Relaxed structures from a DFT study of Rh(acac)(CO)2 adsorbed on Rh(111) precovered with 1.3 acac per nm²

They can include metastable forms and reference structures, such as a clean host or a free molecule. Learned potentials proposed many of the starting structures, and made any amorphous part.

A slab (C17H21O8Rh101), relaxed in rev-vdW-DF2 with the first 50 atoms held:
147
Lattice="13.4753 0 0 -6.7377 11.67 0 0 0 25" pbc="T T F"
Rh 0 1.556 6
Rh 2.695 1.556 6
Rh 5.39 1.556 6
Rh 8.085 1.556 6
Rh 10.78 1.556 6
Rh -1.347 3.89 6
Rh 1.348 3.89 6
Rh 4.043 3.89 6
Rh 6.738 3.89 6
Rh 9.433 3.89 6
Rh -2.695 6.224 6
Rh 0 6.224 6
Rh 2.695 6.224 6
Rh 5.39 6.224 6
Rh 8.085 6.224 6
Rh -4.043 8.558 6
Rh -1.347 8.558 6
Rh 1.348 8.558 6
Rh 4.043 8.558 6
Rh 6.738 8.558 6
Rh -5.39 10.892 6
Rh -2.695 10.892 6
Rh 0 10.892 6
Rh 2.695 10.892 6
Rh 5.39 10.892 6
Rh 1.348 0.778 8.2
Rh 4.043 0.778 8.2
Rh 6.738 0.778 8.2
Rh 9.433 0.778 8.2
Rh 12.128 0.778 8.2
Rh 0 3.112 8.2
Rh 2.695 3.112 8.2
Rh 5.39 3.112 8.2
Rh 8.085 3.112 8.2
Rh 10.78 3.112 8.2
Rh -1.347 5.446 8.2
Rh 1.348 5.446 8.2
Rh 4.043 5.446 8.2
Rh 6.738 5.446 8.2
Rh 9.433 5.446 8.2
Rh -2.695 7.78 8.2
Rh 0 7.78 8.2
Rh 2.695 7.78 8.2
Rh 5.39 7.78 8.2
Rh 8.085 7.78 8.2
Rh -4.043 10.114 8.2
Rh -1.347 10.114 8.2
Rh 1.348 10.114 8.2
Rh 4.043 10.114 8.2
Rh 6.738 10.114 8.2
Rh 10.787 0 10.342
Rh -1.347 2.341 10.345
Rh 2.705 9.329 10.337
Rh 2.693 0.002 10.355
Rh 1.345 2.344 10.361
Rh 4.039 2.333 10.356
Rh 6.718 2.32 10.38
Rh 9.431 2.353 10.379
Rh -2.693 4.686 10.376
Rh 0.016 4.665 10.37
Rh 2.704 4.663 10.37
Rh 5.369 4.658 10.386
Rh 8.088 4.663 10.386
Rh -4.036 7 10.379
Rh -1.363 7.002 10.385
Rh 1.35 7.002 10.35
Rh 4.049 7.022 10.386
Rh 6.744 6.993 10.366
Rh -5.386 9.332 10.355
Rh 0.009 9.345 10.389
Rh 5.392 9.339 10.369
Rh -2.687 9.367 10.392
Rh -1.329 11.659 10.374
Rh 1.359 11.666 10.371
Rh 6.715 11.657 10.394
Rh 2.707 10.898 12.444
Rh 2.666 1.542 12.529
Rh 5.44 1.524 12.542
Rh 0.003 1.557 12.512
Rh 8.11 1.551 12.511
Rh 10.792 1.574 12.507
Rh -1.326 3.874 12.498
Rh 6.726 3.869 12.517
Rh 0.008 6.234 12.51
Rh 2.69 6.225 12.516
Rh 5.392 6.19 12.517
Rh 1.36 8.52 12.514
Rh -4.026 8.593 12.527
Rh -1.336 8.552 12.528
Rh 6.771 8.557 12.504
Rh -5.382 10.871 12.518
Rh 1.34 3.881 12.58
Rh 9.421 3.89 12.585
Rh 8.053 6.22 12.57
Rh -2.663 10.906 12.613
Rh 4.034 3.868 12.7
Rh -2.676 6.231 12.739
Rh 4.078 8.494 12.704
Rh 0.098 10.869 12.707
Rh 5.415 10.936 12.764
O 4.475 0.713 14.277
C 3.38 1.543 14.489
O 1.601 3.927 14.632
O 9.683 4.222 14.602
O 7.984 6.557 14.641
C 4.51 8.406 14.593
C 3.809 2.969 14.66
C -2.838 5.117 14.743
Rh 3.604 10.204 14.722
C 5.412 11.156 14.688
C -3.105 6.552 14.831
H -1.21 3.678 14.853
C 2.872 4.028 14.911
C 0.456 11.17 14.936
H 4.786 3.093 15.147
H -0.569 11.504 15.133
C 9.035 7.033 15.154
H -4.623 11.616 15.208
C 8.189 0.502 15.322
H -2.306 7.122 15.308
C 0.698 9.796 15.313
H 6.729 2.093 15.36
C -1.558 4.602 15.361
H -0.741 5.336 15.353
H 2.768 6.117 15.418
O 1.841 9.243 15.387
H -1.407 9.309 15.359
O 9.431 0.286 15.46
C 2.398 0.973 15.487
H 1.488 1.582 15.544
O 5.021 7.802 15.474
H 8.432 2.618 15.645
H -0.281 7.915 15.607
O 5.998 11.569 15.628
C 7.689 1.83 15.823
C 3.269 5.2 15.763
H 4.353 5.361 15.782
C -0.462 8.979 15.815
H -4.01 8.97 15.954
C -4.59 8.074 16.229
H 7.829 8.345 16.348
H -1.778 4.307 16.404
H 2.873 0.945 16.488
H 2.92 5.001 16.793
H 7.533 1.737 16.914
H -0.529 9.113 16.909
H -4.186 7.702 17.184

A slab (C17H21O8Rh101), relaxed in rev-vdW-DF2 with the first 50 atoms held:
147
Lattice="13.4753 0 0 -6.7377 11.67 0 0 0 25" pbc="T T F"
Rh 0 1.556 6
Rh 2.695 1.556 6
Rh 5.39 1.556 6
Rh 8.085 1.556 6
Rh 10.78 1.556 6
Rh -1.347 3.89 6
Rh 1.348 3.89 6
Rh 4.043 3.89 6
Rh 6.738 3.89 6
Rh 9.433 3.89 6
Rh -2.695 6.224 6
Rh 0 6.224 6
Rh 2.695 6.224 6
Rh 5.39 6.224 6
Rh 8.085 6.224 6
Rh -4.043 8.558 6
Rh -1.347 8.558 6
Rh 1.348 8.558 6
Rh 4.043 8.558 6
Rh 6.738 8.558 6
Rh -5.39 10.892 6
Rh -2.695 10.892 6
Rh 0 10.892 6
Rh 2.695 10.892 6
Rh 5.39 10.892 6
Rh 1.348 0.778 8.2
Rh 4.043 0.778 8.2
Rh 6.738 0.778 8.2
Rh 9.433 0.778 8.2
Rh 12.128 0.778 8.2
Rh 0 3.112 8.2
Rh 2.695 3.112 8.2
Rh 5.39 3.112 8.2
Rh 8.085 3.112 8.2
Rh 10.78 3.112 8.2
Rh -1.347 5.446 8.2
Rh 1.348 5.446 8.2
Rh 4.043 5.446 8.2
Rh 6.738 5.446 8.2
Rh 9.433 5.446 8.2
Rh -2.695 7.78 8.2
Rh 0 7.78 8.2
Rh 2.695 7.78 8.2
Rh 5.39 7.78 8.2
Rh 8.085 7.78 8.2
Rh -4.043 10.114 8.2
Rh -1.347 10.114 8.2
Rh 1.348 10.114 8.2
Rh 4.043 10.114 8.2
Rh 6.738 10.114 8.2
Rh 10.787 0 10.342
Rh -1.347 2.341 10.345
Rh 2.705 9.329 10.337
Rh 2.693 0.002 10.355
Rh 1.345 2.344 10.361
Rh 4.039 2.333 10.356
Rh 6.718 2.32 10.38
Rh 9.431 2.353 10.378
Rh -2.693 4.686 10.376
Rh 0.016 4.665 10.37
Rh 2.704 4.663 10.37
Rh 5.369 4.658 10.386
Rh 8.088 4.663 10.386
Rh -4.037 7 10.379
Rh -1.364 7.002 10.385
Rh 1.35 7.002 10.35
Rh 4.049 7.022 10.386
Rh 6.743 6.993 10.366
Rh -5.386 9.332 10.355
Rh 0.009 9.345 10.389
Rh 5.392 9.339 10.369
Rh -2.687 9.367 10.392
Rh -1.329 11.659 10.374
Rh 1.359 11.666 10.371
Rh 6.715 11.657 10.394
Rh 2.707 10.898 12.444
Rh 2.666 1.542 12.529
Rh 5.44 1.524 12.542
Rh 0.003 1.557 12.512
Rh 8.11 1.551 12.511
Rh 10.792 1.574 12.507
Rh -1.326 3.874 12.498
Rh 6.725 3.869 12.516
Rh 0.008 6.234 12.51
Rh 2.69 6.225 12.515
Rh 5.392 6.19 12.517
Rh 1.36 8.52 12.514
Rh -4.027 8.593 12.527
Rh -1.337 8.552 12.528
Rh 6.771 8.557 12.504
Rh -5.382 10.871 12.518
Rh 1.339 3.881 12.58
Rh 9.421 3.89 12.585
Rh 8.053 6.22 12.57
Rh -2.663 10.906 12.613
Rh 4.034 3.868 12.7
Rh -2.677 6.232 12.741
Rh 4.077 8.495 12.704
Rh 0.098 10.869 12.707
Rh 5.415 10.936 12.764
O 4.475 0.714 14.278
C 3.38 1.544 14.49
O 1.6 3.926 14.632
O 9.683 4.22 14.601
O 7.981 6.551 14.642
C 4.51 8.406 14.593
C 3.808 2.97 14.66
C -2.838 5.116 14.742
Rh 3.603 10.203 14.722
C 5.409 11.16 14.687
H -1.207 3.681 14.849
C -3.108 6.551 14.833
C 2.871 4.028 14.911
C 0.455 11.17 14.936
H 4.785 3.094 15.147
H -0.569 11.505 15.133
C 9.031 7.026 15.16
H -4.622 11.616 15.207
C 8.189 0.501 15.323
H -2.31 7.122 15.311
C 0.696 9.796 15.312
H 6.731 2.094 15.356
C -1.557 4.602 15.36
H -0.743 5.338 15.354
H 2.764 6.117 15.417
O 1.839 9.243 15.387
H -1.409 9.309 15.356
O 9.43 0.285 15.46
C 2.398 0.973 15.488
H 1.488 1.582 15.546
O 5.021 7.801 15.473
H 8.433 2.617 15.649
H -0.284 7.916 15.605
O 5.992 11.579 15.627
C 7.689 1.83 15.823
C 3.266 5.2 15.763
H 4.35 5.362 15.782
C -0.465 8.979 15.813
H -4.055 8.975 15.947
C -4.6 8.061 16.239
H -1.778 4.303 16.401
H 7.815 8.301 16.382
H 2.874 0.944 16.488
H 2.918 5.001 16.793
H 7.528 1.736 16.913
H -0.533 9.114 16.907
H -4.159 7.706 17.184

A slab (C17H21O8Rh101), relaxed in rev-vdW-DF2 with the first 50 atoms held:
147
Lattice="13.4753 0 0 -6.7377 11.67 0 0 0 25" pbc="T T F"
Rh 0 1.556 6
Rh 2.695 1.556 6
Rh 5.39 1.556 6
Rh 8.085 1.556 6
Rh 10.78 1.556 6
Rh -1.347 3.89 6
Rh 1.348 3.89 6
Rh 4.043 3.89 6
Rh 6.738 3.89 6
Rh 9.433 3.89 6
Rh -2.695 6.224 6
Rh 0 6.224 6
Rh 2.695 6.224 6
Rh 5.39 6.224 6
Rh 8.085 6.224 6
Rh -4.043 8.558 6
Rh -1.347 8.558 6
Rh 1.348 8.558 6
Rh 4.043 8.558 6
Rh 6.738 8.558 6
Rh -5.39 10.892 6
Rh -2.695 10.892 6
Rh 0 10.892 6
Rh 2.695 10.892 6
Rh 5.39 10.892 6
Rh 1.348 0.778 8.2
Rh 4.043 0.778 8.2
Rh 6.738 0.778 8.2
Rh 9.433 0.778 8.2
Rh 12.128 0.778 8.2
Rh 0 3.112 8.2
Rh 2.695 3.112 8.2
Rh 5.39 3.112 8.2
Rh 8.085 3.112 8.2
Rh 10.78 3.112 8.2
Rh -1.347 5.446 8.2
Rh 1.348 5.446 8.2
Rh 4.043 5.446 8.2
Rh 6.738 5.446 8.2
Rh 9.433 5.446 8.2
Rh -2.695 7.78 8.2
Rh 0 7.78 8.2
Rh 2.695 7.78 8.2
Rh 5.39 7.78 8.2
Rh 8.085 7.78 8.2
Rh -4.043 10.114 8.2
Rh -1.347 10.114 8.2
Rh 1.348 10.114 8.2
Rh 4.043 10.114 8.2
Rh 6.738 10.114 8.2
Rh 10.785 0.002 10.346
Rh 2.692 4.67 10.346
Rh 6.733 7.003 10.337
Rh 2.702 9.333 10.339
Rh 2.703 0.007 10.373
Rh 5.412 0.005 10.414
Rh 8.092 0.004 10.369
Rh -1.345 2.339 10.35
Rh 1.35 2.323 10.354
Rh 4.039 2.328 10.35
Rh 6.717 2.32 10.375
Rh 9.427 2.362 10.394
Rh -2.693 4.685 10.373
Rh 0.014 4.661 10.367
Rh 5.371 4.66 10.368
Rh 8.089 4.675 10.383
Rh -4.034 7.006 10.356
Rh -1.348 6.999 10.376
Rh 1.364 7.001 10.383
Rh 4.023 7.023 10.411
Rh -5.377 9.334 10.371
Rh -2.687 9.339 10.352
Rh 0.008 9.349 10.396
Rh 5.406 9.33 10.407
Rh 6.715 11.647 10.4
Rh 2.689 10.909 12.443
Rh 0 1.556 12.52
Rh 8.094 1.561 12.518
Rh 10.787 1.59 12.516
Rh -1.334 3.879 12.511
Rh 1.296 3.879 12.529
Rh 6.727 3.874 12.507
Rh -0.003 6.227 12.517
Rh 5.392 6.214 12.489
Rh 8.022 6.199 12.503
Rh 1.343 8.544 12.522
Rh -1.333 8.567 12.514
Rh -5.373 10.896 12.524
Rh -2.69 10.854 12.528
Rh 2.699 1.518 12.59
Rh 5.367 1.556 12.616
Rh 4.049 3.932 12.58
Rh 9.415 3.912 12.602
Rh 2.68 6.204 12.626
Rh 6.768 8.533 12.554
Rh -4.025 8.57 12.629
Rh -2.665 6.242 12.676
Rh 4.053 8.518 12.712
Rh 0.061 10.906 12.734
Rh 5.407 10.935 12.758
O 7.788 7.202 14.305
C 2.927 3.278 14.369
H 1.826 3.43 14.532
O 9.338 4.622 14.548
O 4.685 1.607 14.582
C 3.375 1.89 14.631
O 2.962 5.659 14.576
C -4.489 7.773 14.588
C 4.43 8.415 14.62
C 3.656 4.529 14.661
C -3.139 5.479 14.729
C -3.281 6.923 14.669
Rh 3.585 10.25 14.715
C 5.422 11.151 14.682
C 0.461 11.315 14.93
H 6.19 0.02 15.14
H -1.651 3.946 15.058
H -2.447 7.45 15.138
C 8.235 0.616 15.303
H 5.576 5.302 15.283
H -5.395 9.592 15.323
C 0.669 9.933 15.301
O 9.47 0.356 15.438
H 6.834 2.252 15.352
O 1.797 9.347 15.358
H -1.443 9.508 15.397
H 2.786 0.006 15.483
C -1.954 4.919 15.489
H -1.089 5.596 15.488
O 4.892 7.802 15.514
C 2.59 1.076 15.631
H 1.508 1.251 15.555
H 8.554 2.721 15.641
C 4.828 4.561 15.606
H -0.354 8.081 15.625
C -4.605 8.884 15.611
O 6.034 11.542 15.616
H 5.294 3.576 15.696
H -3.658 9.427 15.728
C 7.784 1.956 15.81
C -0.5 9.15 15.833
H -2.266 4.729 16.531
H 4.456 4.888 16.593
H 8.594 8.441 16.586
H 2.921 1.353 16.65
H 7.622 1.861 16.901
H -0.539 9.287 16.928

A slab (C17H21O8Rh101), relaxed in rev-vdW-DF2 with the first 50 atoms held:
147
Lattice="13.4753 0 0 -6.7377 11.67 0 0 0 25" pbc="T T F"
Rh 0 1.556 6
Rh 2.695 1.556 6
Rh 5.39 1.556 6
Rh 8.085 1.556 6
Rh 10.78 1.556 6
Rh -1.347 3.89 6
Rh 1.348 3.89 6
Rh 4.043 3.89 6
Rh 6.738 3.89 6
Rh 9.433 3.89 6
Rh -2.695 6.224 6
Rh 0 6.224 6
Rh 2.695 6.224 6
Rh 5.39 6.224 6
Rh 8.085 6.224 6
Rh -4.043 8.558 6
Rh -1.347 8.558 6
Rh 1.348 8.558 6
Rh 4.043 8.558 6
Rh 6.738 8.558 6
Rh -5.39 10.892 6
Rh -2.695 10.892 6
Rh 0 10.892 6
Rh 2.695 10.892 6
Rh 5.39 10.892 6
Rh 1.348 0.778 8.2
Rh 4.043 0.778 8.2
Rh 6.738 0.778 8.2
Rh 9.433 0.778 8.2
Rh 12.128 0.778 8.2
Rh 0 3.112 8.2
Rh 2.695 3.112 8.2
Rh 5.39 3.112 8.2
Rh 8.085 3.112 8.2
Rh 10.78 3.112 8.2
Rh -1.347 5.446 8.2
Rh 1.348 5.446 8.2
Rh 4.043 5.446 8.2
Rh 6.738 5.446 8.2
Rh 9.433 5.446 8.2
Rh -2.695 7.78 8.2
Rh 0 7.78 8.2
Rh 2.695 7.78 8.2
Rh 5.39 7.78 8.2
Rh 8.085 7.78 8.2
Rh -4.043 10.114 8.2
Rh -1.347 10.114 8.2
Rh 1.348 10.114 8.2
Rh 4.043 10.114 8.2
Rh 6.738 10.114 8.2
Rh 10.786 0.001 10.347
Rh 6.747 2.331 10.342
Rh -2.691 4.666 10.344
Rh 5.388 4.673 10.35
Rh 8.087 4.675 10.348
Rh 1.35 7.004 10.344
Rh 2.703 9.334 10.335
Rh 2.694 0.001 10.38
Rh 8.092 0.002 10.375
Rh -1.327 2.32 10.364
Rh 1.356 2.327 10.394
Rh 4.042 2.325 10.359
Rh 9.441 2.362 10.403
Rh 0.018 4.655 10.364
Rh 2.689 4.662 10.369
Rh -1.366 6.994 10.388
Rh 4.046 7.023 10.387
Rh 6.735 7.029 10.365
Rh 9.426 7.008 10.355
Rh -5.391 9.34 10.373
Rh -2.713 9.327 10.383
Rh 0 9.345 10.388
Rh 5.399 9.339 10.406
Rh -1.33 11.655 10.372
Rh 6.711 11.662 10.447
Rh 2.683 10.899 12.445
Rh 5.417 1.552 12.504
Rh 8.101 1.572 12.525
Rh 10.79 1.565 12.517
Rh -1.336 3.888 12.486
Rh 4.077 3.899 12.512
Rh 6.733 3.868 12.512
Rh -2.635 6.192 12.54
Rh 0.027 6.234 12.507
Rh 2.684 6.205 12.519
Rh 5.405 6.176 12.513
Rh 8.064 6.206 12.541
Rh 1.346 8.53 12.514
Rh -1.342 8.552 12.519
Rh -5.357 10.893 12.521
Rh -2.659 10.879 12.521
Rh 2.739 1.531 12.578
Rh 0.017 1.565 12.616
Rh 9.445 3.909 12.604
Rh 6.763 8.539 12.574
Rh 1.361 3.904 12.71
Rh -4.027 8.545 12.71
Rh 4.042 8.478 12.679
Rh 0.048 10.905 12.728
Rh 5.373 10.915 12.791
O 9.89 5.323 14.27
C 8.825 6.193 14.489
O 0.228 1.99 14.62
C 4.157 8.213 14.597
O 7.129 8.595 14.592
O 3.089 1.729 14.672
C 0.499 3.267 14.739
C -4.165 7.6 14.652
Rh 3.477 10.112 14.719
C 5.328 10.976 14.743
C 1.868 3.788 14.797
C 8.42 8.714 14.823
H -1.573 3.927 14.887
C 0.35 11.216 14.948
C 2.97 2.901 15.133
H -3.178 7.682 15.126
H 7.451 4.685 15.198
H 1.956 4.788 15.234
H -5.051 10.853 15.174
H -0.657 11.595 15.161
C 8.134 0.493 15.333
H 6.807 2.204 15.313
O 1.646 9.215 15.324
H -1.594 9.422 15.317
C 0.526 9.817 15.274
C -0.593 4.105 15.371
H -0.369 5.18 15.354
O 9.363 0.218 15.466
C 7.819 5.678 15.496
O 4.386 7.452 15.473
H -0.545 7.97 15.499
H 6.967 6.366 15.579
C -4.646 9.929 15.617
H 8.523 2.568 15.716
H -3.556 10.021 15.704
O 5.895 11.279 15.729
C 7.705 1.846 15.836
C -0.665 9.032 15.754
H 4.371 4.334 15.9
C 3.934 3.364 16.191
H 4.729 2.624 16.333
H -0.701 3.768 16.419
H 8.309 5.59 16.485
H -5.087 9.845 16.626
H 7.476 1.755 16.914
H -0.722 9.124 16.853
H 3.402 3.522 17.143

A slab (C17H21O8Rh101), relaxed in rev-vdW-DF2 with the first 50 atoms held:
147
Lattice="13.4753 0 0 -6.7377 11.67 0 0 0 25" pbc="T T F"
Rh 0 1.556 6
Rh 2.695 1.556 6
Rh 5.39 1.556 6
Rh 8.085 1.556 6
Rh 10.78 1.556 6
Rh -1.347 3.89 6
Rh 1.348 3.89 6
Rh 4.043 3.89 6
Rh 6.738 3.89 6
Rh 9.433 3.89 6
Rh -2.695 6.224 6
Rh 0 6.224 6
Rh 2.695 6.224 6
Rh 5.39 6.224 6
Rh 8.085 6.224 6
Rh -4.043 8.558 6
Rh -1.347 8.558 6
Rh 1.348 8.558 6
Rh 4.043 8.558 6
Rh 6.738 8.558 6
Rh -5.39 10.892 6
Rh -2.695 10.892 6
Rh 0 10.892 6
Rh 2.695 10.892 6
Rh 5.39 10.892 6
Rh 1.348 0.778 8.2
Rh 4.043 0.778 8.2
Rh 6.738 0.778 8.2
Rh 9.433 0.778 8.2
Rh 12.128 0.778 8.2
Rh 0 3.112 8.2
Rh 2.695 3.112 8.2
Rh 5.39 3.112 8.2
Rh 8.085 3.112 8.2
Rh 10.78 3.112 8.2
Rh -1.347 5.446 8.2
Rh 1.348 5.446 8.2
Rh 4.043 5.446 8.2
Rh 6.738 5.446 8.2
Rh 9.433 5.446 8.2
Rh -2.695 7.78 8.2
Rh 0 7.78 8.2
Rh 2.695 7.78 8.2
Rh 5.39 7.78 8.2
Rh 8.085 7.78 8.2
Rh -4.043 10.114 8.2
Rh -1.347 10.114 8.2
Rh 1.348 10.114 8.2
Rh 4.043 10.114 8.2
Rh 6.738 10.114 8.2
Rh 0.002 0.007 10.342
Rh 9.424 6.995 10.341
Rh 8.075 9.336 10.335
Rh 2.699 0.012 10.387
Rh 8.089 0 10.353
Rh 10.785 0.014 10.357
Rh 1.35 2.344 10.363
Rh 4.037 2.317 10.37
Rh 6.756 2.32 10.381
Rh 9.428 2.335 10.373
Rh 12.114 2.337 10.369
Rh -2.699 4.691 10.39
Rh 0.02 4.665 10.385
Rh 2.697 4.668 10.36
Rh 5.39 4.658 10.359
Rh 8.074 4.684 10.388
Rh -1.351 7.011 10.395
Rh 1.361 7.023 10.43
Rh 4.046 6.999 10.352
Rh 6.712 6.988 10.414
Rh -2.7 9.329 10.359
Rh -0.014 9.322 10.375
Rh 2.702 9.339 10.352
Rh 5.417 9.321 10.389
Rh -1.327 11.651 10.382
Rh -4.06 8.587 12.415
Rh 5.394 1.544 12.518
Rh -0.014 1.551 12.496
Rh 6.725 3.843 12.519
Rh -1.355 3.894 12.514
Rh 9.427 3.873 12.521
Rh 0 6.212 12.518
Rh 4.046 8.582 12.508
Rh -5.409 10.907 12.513
Rh -2.716 10.886 12.52
Rh 2.729 10.894 12.514
Rh 5.399 10.899 12.509
Rh 2.697 1.546 12.592
Rh 10.798 1.549 12.582
Rh 4.049 3.858 12.553
Rh -2.727 6.195 12.597
Rh 5.326 6.205 12.594
Rh 2.686 6.298 12.565
Rh 1.322 8.589 12.599
Rh -0.048 10.869 12.551
Rh 8.086 1.532 12.7
Rh 1.338 3.885 12.696
Rh 8.04 6.149 12.682
Rh -1.43 8.535 12.765
Rh 6.721 8.603 12.762
O 3.858 5.865 14.287
O 0.953 10.069 14.269
C 3.633 4.514 14.508
C 2.054 10.888 14.482
O 10.581 1.599 14.65
O 2.376 1.827 14.599
C 7.803 6.012 14.594
C 8.373 0.649 14.663
C 2.172 4.227 14.651
Rh 8.605 7.856 14.666
C 6.77 8.717 14.722
C 1.64 2.904 14.811
O -2.912 6.887 14.754
C -1.798 7.615 14.846
H -0.508 5.889 14.93
C -1.772 9.056 14.896
C 9.336 1.666 14.994
H 1.603 5.04 15.12
H -0.791 9.468 15.148
H 7.401 0.761 15.166
H -0.205 1.832 15.169
H 3.286 9.259 15.192
H 5.612 4.077 15.268
C -0.625 6.867 15.433
H 0.309 7.439 15.365
C -2.851 9.909 15.369
C 4.562 3.892 15.526
O 7.447 5.407 15.546
O -4.062 9.564 15.529
C 3.036 10.296 15.467
H 3.964 10.88 15.509
H -1.547 11.63 15.49
C 0.371 2.673 15.591
H 4.38 2.811 15.59
H -0.272 3.563 15.62
O 6.134 9.083 15.647
H 9.482 3.699 15.673
H 3.454 0.293 15.825
C 8.973 2.765 15.947
H 7.892 2.933 16.001
C -2.466 11.243 15.952
H 4.369 4.351 16.514
H -0.849 6.661 16.497
H 2.576 10.283 16.474
H 0.647 2.394 16.624
H 9.334 2.47 16.949
H -2.284 11.103 17.033

A slab (C17H21O8Rh101), relaxed in rev-vdW-DF2 with the first 50 atoms held:
147
Lattice="13.4753 0 0 -6.7377 11.67 0 0 0 30" pbc="T T F"
Rh 0 1.556 6
Rh 2.695 1.556 6
Rh 5.39 1.556 6
Rh 8.085 1.556 6
Rh 10.78 1.556 6
Rh -1.347 3.89 6
Rh 1.348 3.89 6
Rh 4.043 3.89 6
Rh 6.738 3.89 6
Rh 9.433 3.89 6
Rh -2.695 6.224 6
Rh 0 6.224 6
Rh 2.695 6.224 6
Rh 5.39 6.224 6
Rh 8.085 6.224 6
Rh -4.043 8.558 6
Rh -1.347 8.558 6
Rh 1.348 8.558 6
Rh 4.043 8.558 6
Rh 6.738 8.558 6
Rh -5.39 10.892 6
Rh -2.695 10.892 6
Rh 0 10.892 6
Rh 2.695 10.892 6
Rh 5.39 10.892 6
Rh 1.348 0.778 8.2
Rh 4.043 0.778 8.2
Rh 6.738 0.778 8.2
Rh 9.433 0.778 8.2
Rh 12.128 0.778 8.2
Rh 0 3.112 8.2
Rh 2.695 3.112 8.2
Rh 5.39 3.112 8.2
Rh 8.085 3.112 8.2
Rh 10.78 3.112 8.2
Rh -1.347 5.446 8.2
Rh 1.348 5.446 8.2
Rh 4.043 5.446 8.2
Rh 6.738 5.446 8.2
Rh 9.433 5.446 8.2
Rh -2.695 7.78 8.2
Rh 0 7.78 8.2
Rh 2.695 7.78 8.2
Rh 5.39 7.78 8.2
Rh 8.085 7.78 8.2
Rh -4.043 10.114 8.2
Rh -1.347 10.114 8.2
Rh 1.348 10.114 8.2
Rh 4.043 10.114 8.2
Rh 6.738 10.114 8.2
Rh -1.354 6.995 10.348
Rh -4.042 11.666 10.35
Rh 8.085 0.003 10.355
Rh 10.789 0.01 10.39
Rh 1.342 2.333 10.352
Rh 4.044 2.338 10.35
Rh 6.742 2.339 10.352
Rh 9.437 2.34 10.371
Rh 12.11 2.32 10.367
Rh -0.005 4.662 10.354
Rh 2.693 4.674 10.354
Rh 5.401 4.676 10.357
Rh 8.108 4.667 10.421
Rh 10.782 4.66 10.358
Rh 1.317 6.989 10.399
Rh 4.042 7.004 10.356
Rh 6.751 7.003 10.378
Rh 9.429 6.973 10.397
Rh -2.7 9.328 10.354
Rh -0.002 9.338 10.353
Rh 2.702 9.338 10.354
Rh 5.414 9.32 10.391
Rh 8.088 9.327 10.355
Rh -6.722 11.653 10.39
Rh -1.376 11.657 10.398
Rh 8.057 1.543 12.514
Rh 0.011 1.577 12.516
Rh 2.706 1.613 12.513
Rh 5.39 1.577 12.525
Rh -1.316 3.876 12.544
Rh 1.372 3.898 12.515
Rh 4.05 3.904 12.527
Rh 6.717 3.88 12.527
Rh 2.686 6.23 12.528
Rh 5.356 6.218 12.519
Rh -2.668 6.295 12.534
Rh -4.033 8.57 12.528
Rh -1.314 8.604 12.506
Rh 1.361 8.579 12.53
Rh 4.033 8.563 12.527
Rh -0.001 10.9 12.53
Rh 2.685 10.879 12.527
Rh 5.396 10.887 12.524
Rh 10.788 1.544 12.603
Rh -0.01 6.238 12.611
Rh 8.092 6.223 12.585
Rh -2.711 10.919 12.604
Rh -5.385 10.974 12.559
Rh 9.448 3.877 12.69
Rh 6.748 8.566 12.721
O -1.471 5.915 14.262
O -4.173 10.591 14.263
C -1.685 4.561 14.494
C -4.361 9.232 14.491
O 10.523 1.861 14.61
C 10.331 4.267 14.633
O 7.885 6.518 14.613
C 7.661 8.916 14.669
C 9.799 2.946 14.816
C 7.132 7.591 14.812
H 9.733 5.088 15.054
H 5.283 6.515 15.094
H -2.318 8.829 15.08
H 7.071 9.727 15.117
H 7.957 1.896 15.223
H 0.31 4.207 15.244
C -0.732 3.966 15.506
C -3.342 8.654 15.45
C 8.532 2.754 15.61
H -0.853 2.876 15.559
H 7.903 3.655 15.599
C 5.839 7.353 15.552
H -3.49 7.575 15.578
H 5.199 8.246 15.568
H -3.429 9.161 16.429
H -0.947 4.4 16.501
H 6.075 7.067 16.591
H 8.809 2.52 16.654
H -5.289 10.602 17.319
H 8.707 6.017 17.434
H 8.431 8.306 17.585
H 6.566 11.207 17.791
H 7.461 4.984 18.206
C -5.981 10.742 18.158
C 8.201 5.78 18.377
C 7.748 8.252 18.428
C 7.163 9.451 18.86
H -5.535 11.444 18.878
C 7.514 6.981 18.974
H 8.937 5.387 19.095
O 6.333 9.572 19.831
O 6.741 6.719 19.964
Rh 5.639 8.07 21.016
C 4.639 9.281 21.98
C 5.002 6.723 22.103
O 4.017 10.045 22.577
O 4.605 5.88 22.779
